Relaxed structures from a DFT study of interstitial Zn at the Frank partial of interstitial type in Si (Fd-3m)

They can include metastable forms and reference structures, such as a clean host or a free molecule. Learned potentials proposed many of the starting structures, and made any amorphous part.

The defect in the dipole's cell (Si624Zn), relaxed in r2SCAN:
625
Lattice="20.0514 -20.3168 -0.0005 20.2121 20.3168 -0.0013 0 0 15.3992" pbc="T T T"
Si 25.356 -12.42 0.01
Si 25.371 -10.082 0.041
Si 18.657 -9.756 0.014
Si 14.131 -9.141 0.006
Si 20.904 -9.02 0.028
Si 14.147 -6.752 0.041
Si 25.574 6.84 0.026
Si 18.809 9.021 0.031
Si 21.054 9.777 0.012
Si 14.332 10.039 0.044
Si 14.339 12.384 0.009
Si 27.658 -9.569 0.079
Si 27.651 -7.195 0.084
Si 20.926 -6.67 0.061
Si 29.93 -6.668 0.065
Si 23.203 -5.998 0.075
Si 16.384 -5.89 0.059
Si 29.943 -4.302 0.067
Si 23.24 -3.622 0.104
Si 16.4 -3.512 0.105
Si 25.522 -2.936 0.122
Si 11.811 -2.798 0.115
Si 18.679 -2.737 0.107
Si 21.074 2.751 0.112
Si 27.923 2.817 0.107
Si 23.359 3.54 0.106
Si 16.478 3.597 0.123
Si 23.353 5.925 0.054
Si 16.516 5.972 0.086
Si 9.787 6.536 0.118
Si 18.794 6.668 0.066
Si 12.056 7.106 0.099
Si 12.055 9.48 0.074
Si 25.472 -0.506 0.202
Si 18.725 -0.364 0.164
Si 20.995 0.376 0.151
Si 14.189 2.883 0.154
Si 9.763 4.144 0.166
Si 14.198 0.468 0.265
Si 11.928 -0.293 0.419
Si 27.703 0.232 0.352
Si 31.348 1.407 1.412
Si 8.274 -1.326 1.466
Si 5.985 -1.126 1.596
Si 33.623 1.162 1.618
Si 33.627 -1.1 1.741
Si 5.933 1.132 1.654
Si 3.818 1.952 1.745
Si 19.676 -19.144 1.782
Si 6.377 -4.739 1.843
Si 8.5 -3.614 1.841
Si 35.749 -1.934 1.774
Si 37.73 1.98 1.783
Si 33.331 4.827 1.849
Si 22.108 16.02 1.84
Si 22.029 18.36 1.751
Si 19.872 19.162 1.785
Si 24.111 -16.069 1.871
Si 17.543 -15.994 1.857
Si 19.741 -15.212 1.865
Si 26.443 -13.272 1.935
Si 13.104 -13.161 1.872
Si 19.745 -12.883 1.901
Si 15.285 -12.205 1.891
Si 21.979 -12.169 1.916
Si 15.289 -9.849 1.927
Si 10.823 -9.525 1.893
Si 17.517 -9.008 1.943
Si 10.863 -7.153 1.886
Si 33.322 -4.747 1.877
Si 35.608 -4.245 1.863
Si 31.221 3.712 1.869
Si 6.359 4.724 1.895
Si 26.739 6.117 1.944
Si 28.865 7.283 1.893
Si 22.207 9.041 1.94
Si 28.895 9.653 1.889
Si 24.43 9.914 1.922
Si 17.7 12.158 1.919
Si 24.43 12.27 1.887
Si 19.932 12.891 1.897
Si 13.249 13.239 1.929
Si 26.611 13.255 1.868
Si 19.916 15.224 1.86
Si 28.747 -10.48 2.009
Si 21.998 -9.839 1.951
Si 24.272 -9.236 1.968
Si 31.014 -7.577 1.988
Si 24.281 -6.885 1.995
Si 17.533 -6.647 1.98
Si 26.555 -6.303 2.013
Si 12.993 -6.006 1.969
Si 19.795 -5.885 1.992
Si 26.574 -3.922 2.025
Si 12.981 -3.576 2.03
Si 19.831 -3.52 2.028
Si 28.866 -3.427 1.988
Si 22.118 -2.802 2.039
Si 15.248 -2.729 2.04
Si 24.53 2.756 2.038
Si 19.917 3.53 2.033
Si 26.78 3.695 1.98
Si 19.94 5.895 1.994
Si 13.125 6.185 2.031
Si 22.201 6.677 1.977
Si 15.404 6.816 2.008
Si 8.699 7.464 2.027
Si 15.419 9.181 1.974
Si 17.691 9.82 1.954
Si 10.97 10.378 1.998
Si 22.127 -0.417 2.078
Si 24.38 0.347 2.104
Si 17.6 0.422 2.108
Si 17.625 2.797 2.052
Si 10.803 3.143 2.126
Si 13.087 3.782 2.069
Si 28.665 -1.086 2.15
Si 15.328 -0.338 2.166
Si 10.88 0.711 2.422
Si 30.582 -0.107 2.943
Si 8.816 -0.063 3.328
Si 5.004 -1.911 3.544
Si 32.344 -1.572 3.631
Si 7.138 1.596 3.571
Si 34.498 1.951 3.612
Si 20.721 -18.345 3.693
Si 2.845 -1.153 3.655
Si 36.724 -1.134 3.712
Si 2.81 1.157 3.669
Si 36.676 1.181 3.694
Si 18.831 18.367 3.712
Si 20.819 -16.005 3.784
Si 23.039 -15.276 3.799
Si 16.451 -15.222 3.785
Si 23.072 -12.966 3.838
Si 16.427 -12.897 3.82
Si 18.64 -12.104 3.83
Si 11.996 -10.129 3.822
Si 7.576 -7.662 3.798
Si 9.715 -6.508 3.804
Si 5.168 -4.197 3.759
Si 9.729 -4.122 3.789
Si 32.219 -3.897 3.784
Si 7.447 3.875 3.817
Si 34.487 4.253 3.786
Si 30.149 4.472 3.838
Si 30.09 6.786 3.817
Si 32.208 7.854 3.805
Si 25.594 9.212 3.849
Si 27.749 10.294 3.821
Si 21.049 12.121 3.824
Si 23.258 12.938 3.807
Si 16.603 12.967 3.84
Si 16.615 15.286 3.803
Si 23.212 15.258 3.767
Si 18.829 16.021 3.779
Si 25.354 -12.423 3.862
Si 25.369 -10.086 3.893
Si 18.649 -9.764 3.867
Si 27.656 -9.577 3.933
Si 14.155 -9.107 3.857
Si 20.895 -9.032 3.881
Si 27.651 -7.207 3.936
Si 14.159 -6.728 3.892
Si 20.918 -6.685 3.915
Si 29.93 -6.687 3.92
Si 23.193 -6.027 3.928
Si 16.396 -5.876 3.911
Si 29.94 -4.335 3.923
Si 28.118 3.313 3.898
Si 23.364 3.537 3.947
Si 23.361 5.922 3.904
Si 16.515 5.975 3.936
Si 18.793 6.669 3.915
Si 25.589 6.819 3.884
Si 18.809 9.022 3.88
Si 12.051 9.485 3.932
Si 21.055 9.778 3.861
Si 14.328 10.045 3.897
Si 14.33 12.392 3.863
Si 23.24 -3.661 3.956
Si 16.409 -3.502 3.958
Si 25.518 -2.989 3.971
Si 11.81 -2.799 3.966
Si 18.691 -2.731 3.962
Si 25.429 -0.575 4.027
Si 18.751 -0.36 4.027
Si 21.036 0.378 4.02
Si 21.081 2.752 3.959
Si 14.186 2.886 4.004
Si 16.476 3.599 3.974
Si 9.764 4.146 4.017
Si 9.787 6.538 3.969
Si 12.055 7.111 3.953
Si 14.192 0.47 4.119
Si 27.717 -0.468 4.206
Si 11.924 -0.293 4.272
Si 29.24 1.288 4.266
Si 8.278 -1.326 5.317
Si 5.989 -1.128 5.445
Si 5.933 1.131 5.501
Si 33.37 1.189 5.472
Si 19.694 -19.144 5.608
Si 35.644 -1.896 5.624
Si 33.482 -1.069 5.593
Si 3.819 1.953 5.591
Si 37.755 1.982 5.594
Si 22.041 18.357 5.585
Si 19.888 19.163 5.61
Si 24.113 -16.069 5.72
Si 17.548 -15.992 5.7
Si 19.745 -15.206 5.712
Si 13.113 -13.115 5.745
Si 10.864 -7.152 5.742
Si 6.377 -4.741 5.692
Si 33.296 -4.731 5.734
Si 35.577 -4.218 5.716
Si 8.5 -3.615 5.691
Si 31.064 1.588 5.731
Si 6.36 4.725 5.745
Si 33.363 4.888 5.741
Si 24.431 12.27 5.735
Si 19.932 12.891 5.743
Si 26.612 13.254 5.718
Si 19.916 15.224 5.704
Si 22.11 16.017 5.686
Si 26.444 -13.271 5.786
Si 19.751 -12.876 5.751
Si 15.294 -12.183 5.755
Si 21.986 -12.159 5.767
Si 15.296 -9.831 5.784
Si 22.011 -9.827 5.803
Si 10.826 -9.522 5.751
Si 24.288 -9.218 5.822
Si 17.524 -8.997 5.798
Si 24.315 -6.86 5.848
Si 17.541 -6.638 5.834
Si 12.994 -6.004 5.821
Si 19.805 -5.876 5.845
Si 31.219 3.893 5.841
Si 19.942 5.895 5.842
Si 26.753 6.11 5.822
Si 22.204 6.677 5.823
Si 28.869 7.295 5.756
Si 22.209 9.041 5.788
Si 15.419 9.181 5.823
Si 28.895 9.662 5.754
Si 17.691 9.819 5.8
Si 24.432 9.914 5.771
Si 17.7 12.156 5.762
Si 13.24 13.251 5.785
Si 28.747 -10.479 5.865
Si 31.005 -7.562 5.863
Si 26.596 -6.266 5.865
Si 26.686 -3.875 5.873
Si 12.982 -3.575 5.882
Si 19.847 -3.511 5.881
Si 29.026 -3.452 5.935
Si 22.142 -2.795 5.885
Si 15.249 -2.727 5.89
Si 22.204 -0.412 5.949
Si 17.628 2.799 5.9
Si 24.562 2.751 5.854
Si 19.921 3.53 5.878
Si 26.816 3.68 5.862
Si 13.086 3.784 5.92
Si 13.124 6.186 5.883
Si 15.403 6.817 5.857
Si 8.7 7.465 5.88
Si 10.967 10.389 5.862
Si 15.329 -0.336 6.015
Si 24.5 0.342 5.978
Si 17.602 0.424 5.956
Si 10.802 3.145 5.976
Zn 28.806 -1.136 6.194
Si 10.877 0.713 6.273
Si 8.814 -0.062 7.18
Si 5.002 -1.912 7.391
Si 7.136 1.596 7.42
Si 34.537 1.961 7.365
Si 20.72 -18.343 7.532
Si 32.322 -1.564 7.55
Si 2.842 -1.153 7.498
Si 36.752 -1.13 7.513
Si 30.632 0.177 7.529
Si 2.809 1.157 7.513
Si 36.707 1.187 7.49
Si 18.85 18.365 7.527
Si 20.822 -16.004 7.63
Si 23.041 -15.273 7.648
Si 16.48 -15.214 7.64
Si 5.168 -4.197 7.607
Si 9.727 -4.12 7.64
Si 34.525 4.254 7.644
Si 16.615 15.283 7.635
Si 23.212 15.257 7.615
Si 18.83 16.02 7.62
Si 23.077 -12.962 7.688
Si 16.443 -12.889 7.673
Si 25.358 -12.417 7.713
Si 18.656 -12.09 7.682
Si 11.97 -10.169 7.683
Si 25.376 -10.079 7.746
Si 18.666 -9.747 7.718
Si 14.136 -9.128 7.712
Si 20.916 -9.006 7.731
Si 7.573 -7.655 7.653
Si 14.151 -6.741 7.745
Si 9.713 -6.504 7.658
Si 32.227 -3.893 7.68
Si 7.447 3.874 7.667
Si 29.977 4.355 7.743
Si 23.364 5.921 7.748
Si 29.988 6.707 7.713
Si 25.585 6.834 7.739
Si 32.147 7.795 7.675
Si 18.809 9.022 7.727
Si 25.591 9.223 7.704
Si 21.055 9.778 7.709
Si 14.329 10.044 7.745
Si 27.746 10.305 7.68
Si 21.049 12.12 7.67
Si 14.332 12.391 7.709
Si 23.259 12.937 7.656
Si 16.605 12.965 7.68
Si 27.662 -9.565 7.787
Si 27.664 -7.191 7.795
Si 20.951 -6.652 7.764
Si 29.945 -6.691 7.839
Si 23.236 -5.974 7.774
Si 16.39 -5.883 7.762
Si 23.306 -3.59 7.798
Si 16.407 -3.506 7.807
Si 25.624 -2.923 7.798
Si 11.809 -2.798 7.817
Si 18.691 -2.732 7.808
Si 21.093 2.752 7.797
Si 27.98 2.947 7.826
Si 23.383 3.533 7.776
Si 16.476 3.599 7.822
Si 16.515 5.975 7.784
Si 9.787 6.538 7.82
Si 18.794 6.669 7.762
Si 12.055 7.111 7.805
Si 12.052 9.486 7.787
Si 29.954 -4.338 7.875
Si 25.786 -0.497 7.851
Si 18.755 -0.362 7.868
Si 21.044 0.377 7.853
Si 14.187 2.885 7.852
Si 9.764 4.146 7.868
Si 14.19 0.469 7.966
Si 11.922 -0.292 8.122
Si 28.157 0.437 8.148
Si 8.273 -1.325 9.169
Si 5.983 -1.127 9.294
Si 5.929 1.132 9.349
Si 33.689 1.168 9.334
Si 19.691 -19.143 9.445
Si 35.775 -1.942 9.446
Si 33.661 -1.098 9.399
Si 31.418 1.444 9.361
Si 3.815 1.953 9.438
Si 37.751 1.986 9.426
Si 22.035 18.36 9.428
Si 19.88 19.163 9.447
Si 6.375 -4.737 9.544
Si 8.498 -3.613 9.542
Si 19.916 15.223 9.548
Si 22.108 16.02 9.531
Si 24.113 -16.069 9.569
Si 17.564 -15.988 9.554
Si 19.759 -15.202 9.564
Si 26.446 -13.27 9.636
Si 13.101 -13.158 9.59
Si 19.761 -12.87 9.601
Si 15.285 -12.201 9.601
Si 21.996 -12.149 9.616
Si 15.292 -9.846 9.631
Si 10.818 -9.524 9.607
Si 17.522 -9.001 9.645
Si 10.862 -7.152 9.595
Si 33.326 -4.743 9.596
Si 35.613 -4.249 9.57
Si 31.208 3.748 9.609
Si 6.36 4.725 9.595
Si 33.333 4.837 9.574
Si 28.832 7.311 9.636
Si 22.207 9.039 9.636
Si 28.884 9.674 9.618
Si 17.692 9.819 9.648
Si 24.428 9.916 9.624
Si 17.701 12.158 9.607
Si 24.428 12.272 9.587
Si 19.933 12.891 9.59
Si 13.253 13.242 9.639
Si 26.608 13.258 9.571
Si 28.751 -10.476 9.716
Si 22.023 -9.813 9.653
Si 24.299 -9.196 9.67
Si 31.021 -7.579 9.741
Si 24.328 -6.831 9.699
Si 17.543 -6.641 9.68
Si 26.611 -6.229 9.718
Si 12.99 -6.006 9.672
Si 19.809 -5.873 9.69
Si 26.656 -3.818 9.747
Si 12.98 -3.576 9.731
Si 19.854 -3.509 9.722
Si 22.153 -2.787 9.724
Si 15.247 -2.729 9.738
Si 17.63 2.798 9.745
Si 24.53 2.755 9.714
Si 19.924 3.529 9.719
Si 26.764 3.663 9.734
Si 19.941 5.894 9.688
Si 26.737 6.103 9.674
Si 13.126 6.181 9.731
Si 22.203 6.673 9.669
Si 15.404 6.816 9.706
Si 8.701 7.467 9.73
Si 15.421 9.18 9.671
Si 10.975 10.376 9.728
Si 28.929 -3.185 9.783
Si 22.239 -0.409 9.751
Si 24.558 0.346 9.764
Si 17.601 0.422 9.796
Si 10.802 3.143 9.826
Si 13.087 3.78 9.768
Si 15.328 -0.338 9.86
Si 10.873 0.712 10.124
Si 28.864 -0.714 10.174
Si 8.808 -0.06 11.031
Si 30.867 0.094 11.14
Si 4.993 -1.907 11.241
Si 2.83 -1.153 11.348
Si 7.126 1.595 11.272
Si 34.652 1.961 11.285
Si 20.715 -18.343 11.379
Si 32.53 -1.575 11.356
Si 36.788 -1.138 11.373
Si 2.804 1.158 11.36
Si 36.795 1.177 11.367
Si 18.879 18.359 11.385
Si 20.829 -16.003 11.482
Si 23.047 -15.271 11.498
Si 16.477 -15.212 11.483
Si 23.083 -12.958 11.537
Si 16.444 -12.89 11.519
Si 18.656 -12.091 11.529
Si 11.967 -10.193 11.528
Si 7.567 -7.651 11.508
Si 9.71 -6.504 11.509
Si 5.164 -4.192 11.457
Si 9.725 -4.12 11.491
Si 32.249 -3.874 11.515
Si 7.445 3.872 11.517
Si 29.97 4.233 11.537
Si 34.523 4.254 11.483
Si 29.993 6.621 11.529
Si 32.135 7.763 11.514
Si 27.735 10.309 11.538
Si 21.047 12.12 11.519
Si 23.254 12.944 11.504
Si 16.615 12.954 11.535
Si 16.636 15.27 11.496
Si 23.209 15.263 11.463
Si 18.846 16.015 11.475
Si 25.363 -12.409 11.56
Si 25.382 -10.067 11.593
Si 18.663 -9.751 11.565
Si 27.669 -9.55 11.633
Si 14.132 -9.139 11.558
Si 20.912 -9.01 11.579
Si 27.667 -7.169 11.642
Si 14.149 -6.75 11.591
Si 20.94 -6.659 11.613
Si 29.931 -6.596 11.648
Si 23.22 -5.979 11.625
Si 16.388 -5.887 11.608
Si 18.69 -2.734 11.65
Si 21.076 2.75 11.649
Si 23.354 3.529 11.637
Si 23.352 5.917 11.6
Si 16.516 5.973 11.633
Si 18.795 6.668 11.611
Si 25.575 6.82 11.595
Si 18.809 9.021 11.575
Si 25.585 9.215 11.556
Si 12.06 9.465 11.637
Si 21.054 9.777 11.557
Si 14.333 10.039 11.596
Si 14.342 12.385 11.561
Si 29.943 -4.19 11.683
Si 23.268 -3.602 11.656
Si 16.406 -3.509 11.652
Si 25.554 -2.899 11.674
Si 11.808 -2.799 11.666
Si 18.759 -0.363 11.698
Si 21.051 0.376 11.674
Si 14.189 2.883 11.701
Si 27.921 2.854 11.668
Si 16.48 3.598 11.67
Si 9.762 4.143 11.717
Si 9.787 6.534 11.669
Si 12.059 7.096 11.656
Si 25.553 -0.471 11.782
Si 14.19 0.468 11.813
Si 11.922 -0.293 11.97
Si 27.795 0.31 11.977
Si 8.265 -1.323 13.018
Si 5.974 -1.127 13.147
Si 31.383 1.399 13.054
Si 5.918 1.132 13.204
Si 33.666 1.167 13.185
Si 19.721 -19.145 13.313
Si 35.817 -1.943 13.316
Si 33.715 -1.097 13.285
Si 3.8 1.951 13.294
Si 37.793 1.986 13.305
Si 22.039 18.358 13.289
Si 19.885 19.161 13.315
Si 24.111 -16.071 13.421
Si 17.565 -15.988 13.399
Si 19.758 -15.203 13.41
Si 13.095 -13.174 13.43
Si 19.761 -12.872 13.448
Si 15.278 -12.21 13.445
Si 10.818 -9.536 13.449
Si 10.863 -7.161 13.439
Si 6.37 -4.73 13.395
Si 33.326 -4.742 13.439
Si 35.616 -4.248 13.417
Si 8.496 -3.61 13.391
Si 31.203 3.697 13.422
Si 6.358 4.724 13.444
Si 33.321 4.817 13.412
Si 24.423 12.28 13.434
Si 19.936 12.888 13.444
Si 26.602 13.267 13.422
Si 19.924 15.221 13.404
Si 22.114 16.019 13.387
Si 26.444 -13.271 13.484
Si 21.995 -12.152 13.464
Si 15.286 -9.854 13.478
Si 22.018 -9.818 13.5
Si 24.294 -9.201 13.518
Si 17.515 -9.009 13.492
Si 31.016 -7.561 13.54
Si 24.316 -6.839 13.547
Si 17.532 -6.649 13.528
Si 12.991 -6.011 13.519
Si 19.794 -5.883 13.539
Si 19.938 5.894 13.54
Si 26.736 6.074 13.52
Si 22.198 6.675 13.523
Si 28.845 7.263 13.459
Si 22.203 9.041 13.487
Si 15.424 9.176 13.522
Si 28.892 9.64 13.451
Si 17.695 9.815 13.501
Si 24.421 9.925 13.469
Si 10.971 10.387 13.548
Si 17.706 12.152 13.464
Si 13.255 13.243 13.483
Si 28.749 -10.477 13.559
Si 26.597 -6.233 13.565
Si 26.63 -3.824 13.589
Si 12.981 -3.579 13.579
Si 19.828 -3.52 13.574
Si 28.907 -3.188 13.634
Si 22.114 -2.797 13.581
Si 15.248 -2.73 13.585
Si 22.131 -0.417 13.628
Si 17.604 0.421 13.637
Si 24.494 2.747 13.578
Si 17.628 2.797 13.598
Si 19.92 3.528 13.577
Si 26.75 3.623 13.582
Si 13.089 3.776 13.619
Si 13.129 6.175 13.583
Si 15.406 6.812 13.557
Si 8.7 7.465 13.577
Si 15.331 -0.339 13.704
Si 24.384 0.344 13.66
Si 10.803 3.141 13.675
Si 28.806 -0.733 13.941
Si 10.877 0.71 13.972
Si 8.811 -0.06 14.878
Si 30.826 0.112 14.866
Si 4.99 -1.907 15.098
Si 7.131 1.597 15.118
Si 34.632 1.961 15.133
Si 32.472 -1.575 15.181
Si 2.827 -1.152 15.21
Si 2.8 1.158 15.227
Si 36.777 1.177 15.219
Si 20.708 -18.346 15.257
Si 20.818 -16.006 15.335
Si 23.038 -15.277 15.348
Si 16.477 -15.214 15.328
Si 7.572 -7.655 15.346
Si 5.164 -4.192 15.312
Si 9.727 -4.119 15.336
Si 36.786 -1.137 15.253
Si 34.524 4.256 15.323
Si 16.633 15.272 15.345
Si 23.21 15.26 15.32
Si 18.844 16.016 15.325
Si 18.876 18.36 15.255
Si 23.074 -12.966 15.387
Si 16.443 -12.892 15.363
Si 18.653 -12.096 15.376
Si 11.967 -10.195 15.372
Si 9.712 -6.503 15.351
Si 32.235 -3.884 15.353
Si 7.446 3.874 15.366
Si 29.982 4.206 15.367
Si 30.003 6.603 15.364
Si 32.138 7.759 15.354
Si 25.586 9.227 15.391
Si 27.743 10.303 15.368
Si 21.048 12.12 15.375
Si 23.256 12.94 15.359
Si 16.613 12.956 15.385
